Relaxed structures: Zr3NbC2N2

One point defect at a time was put into Zr3NbC2N2: Zr vacancy (next to 3 C and 3 N); Zr-on-Nb antisite. The perfect cell has 32 atoms. Its lattice was held, and the atoms relaxed.

Zr3NbC2N2 (R-3m), relaxed in r2SCAN+SOC:
{"group": "R-3m", "cell": {"a": 3.248, "c": 31.772}, "sites": [["C", "6c", 0, 0, 0.1264], ["N", "6c", 0, 0, 0.3744], ["Nb", "3b", 0, 0, 0.5], ["Zr", "3a", 0, 0, 0], ["Zr", "6c", 0, 0, 0.248]]}

A neutral Zr vacancy (next to 3 C and 3 N) in Zr3NbC2N2 (R-3m), 32-atom cell, relaxed in r2SCAN:
{"group": "R3m", "cell": {"a": 6.496, "c": 31.774}, "sites": [["C", "3a", 0, 0, 0.1268], ["C", "3a", 0, 0, 0.8737], ["C", "9b", 0.001, 0.5005, 0.1264], ["C", "9b", 0.1688, 0.3376, 0.2061], ["N", "3a", 0, 0, 0.3733], ["N", "3a", 0, 0, 0.6248], ["N", "9b", 0.0045, 0.5023, 0.3741], ["N", "9b", 0.0151, 0.5076, 0.6293], ["Nb", "3a", 0, 0, 0.4976], ["Nb", "9b", 0.1706, 0.3413, 0.8349], ["Zr", "3a", 0, 0, 0.001], ["Zr", "3a", 0, 0, 0.7523], ["Zr", "9b", 0.0007, 0.5003, 0.7519], ["Zr", "9b", 0.0022, 0.5011, 0.2471], ["Zr", "9b", 0.0061, 0.503, 0.9976]]}

A neutral Zr vacancy (next to 3 C and 3 N) in Zr3NbC2N2 (R-3m), 32-atom cell, relaxed in PBEsol:
{"group": "R3m", "cell": {"a": 6.444, "c": 31.541}, "sites": [["C", "3a", 0, 0, 0.1269], ["C", "3a", 0, 0, 0.8735], ["C", "9b", 0.0006, 0.5003, 0.1267], ["C", "9b", 0.1682, 0.3365, 0.2061], ["N", "3a", 0, 0, 0.3737], ["N", "3a", 0, 0, 0.6246], ["N", "9b", 0.0041, 0.502, 0.3743], ["N", "9b", 0.0144, 0.5072, 0.6284], ["Nb", "3a", 0, 0, 0.498], ["Nb", "9b", 0.1699, 0.3399, 0.8347], ["Zr", "3a", 0, 0, 0.0011], ["Zr", "3a", 0, 0, 0.7518], ["Zr", "9b", 0.0003, 0.5002, 0.7514], ["Zr", "9b", 0.0012, 0.5006, 0.2479], ["Zr", "9b", 0.0057, 0.5029, 0.9978]]}

A neutral Zr vacancy (next to 3 C and 3 N) in Zr3NbC2N2 (R-3m), 32-atom cell, relaxed in r2SCAN+SOC:
{"group": "R3m", "cell": {"a": 6.496, "c": 31.772}, "sites": [["C", "3a", 0, 0, 0.1263], ["C", "3a", 0, 0, 0.8732], ["C", "9b", 0.0042, 0.5021, 0.1272], ["C", "9b", 0.1672, 0.3344, 0.207], ["N", "3a", 0, 0, 0.3752], ["N", "3a", 0, 0, 0.6267], ["N", "9b", 0.1689, 0.3379, 0.9592], ["N", "9b", 0.1742, 0.3485, 0.7041], ["Nb", "3a", 0, 0, 0.5024], ["Nb", "9b", 0.0079, 0.504, 0.4984], ["Zr", "3a", 0, 0, 0.2477], ["Zr", "3a", 0, 0, 0.999], ["Zr", "9b", 0.167, 0.334, 0.5814], ["Zr", "9b", 0.1678, 0.3356, 0.0863], ["Zr", "9b", 0.1697, 0.3394, 0.3357]]}

A neutral Zr-on-Nb antisite in Zr3NbC2N2 (R-3m), 32-atom cell, relaxed in r2SCAN:
{"group": "R-3m", "cell": {"a": 6.496, "c": 31.774}, "sites": [["C", "6c", 0, 0, 0.3737], ["C", "18h", 0.0048, 0.5024, 0.3744], ["N", "6c", 0, 0, 0.1259], ["N", "18h", 0.0005, 0.5003, 0.1259], ["Nb", "9e", 0, 0.5, 0], ["Zr", "3a", 0, 0, 0], ["Zr", "3b", 0, 0, 0.5], ["Zr", "6c", 0, 0, 0.2509], ["Zr", "9d", 0, 0.5, 0.5], ["Zr", "18h", 0.0009, 0.5004, 0.2516]]}

A neutral Zr-on-Nb antisite in Zr3NbC2N2 (R-3m), 32-atom cell, relaxed in PBEsol:
{"group": "R-3m", "cell": {"a": 6.444, "c": 31.541}, "sites": [["C", "6c", 0, 0, 0.1265], ["C", "18h", 0.0051, 0.5026, 0.8742], ["N", "6c", 0, 0, 0.3744], ["N", "18h", 0.0006, 0.5003, 0.6256], ["Nb", "9d", 0, 0.5, 0.5], ["Zr", "3a", 0, 0, 0], ["Zr", "3b", 0, 0, 0.5], ["Zr", "6c", 0, 0, 0.2495], ["Zr", "9e", 0, 0.5, 0], ["Zr", "18h", 0.0008, 0.5004, 0.7513]]}

A neutral Zr-on-Nb antisite in Zr3NbC2N2 (R-3m), 32-atom cell, relaxed in r2SCAN+SOC:
{"group": "R-3m", "cell": {"a": 6.496, "c": 31.772}, "sites": [["C", "6c", 0, 0, 0.1263], ["C", "18h", 0.0048, 0.5024, 0.8744], ["N", "6c", 0, 0, 0.3741], ["N", "18h", 0.0005, 0.5003, 0.6259], ["Nb", "9d", 0, 0.5, 0.5], ["Zr", "3a", 0, 0, 0], ["Zr", "3b", 0, 0, 0.5], ["Zr", "6c", 0, 0, 0.2491], ["Zr", "9e", 0, 0.5, 0], ["Zr", "18h", 0.0009, 0.5004, 0.7516]]}
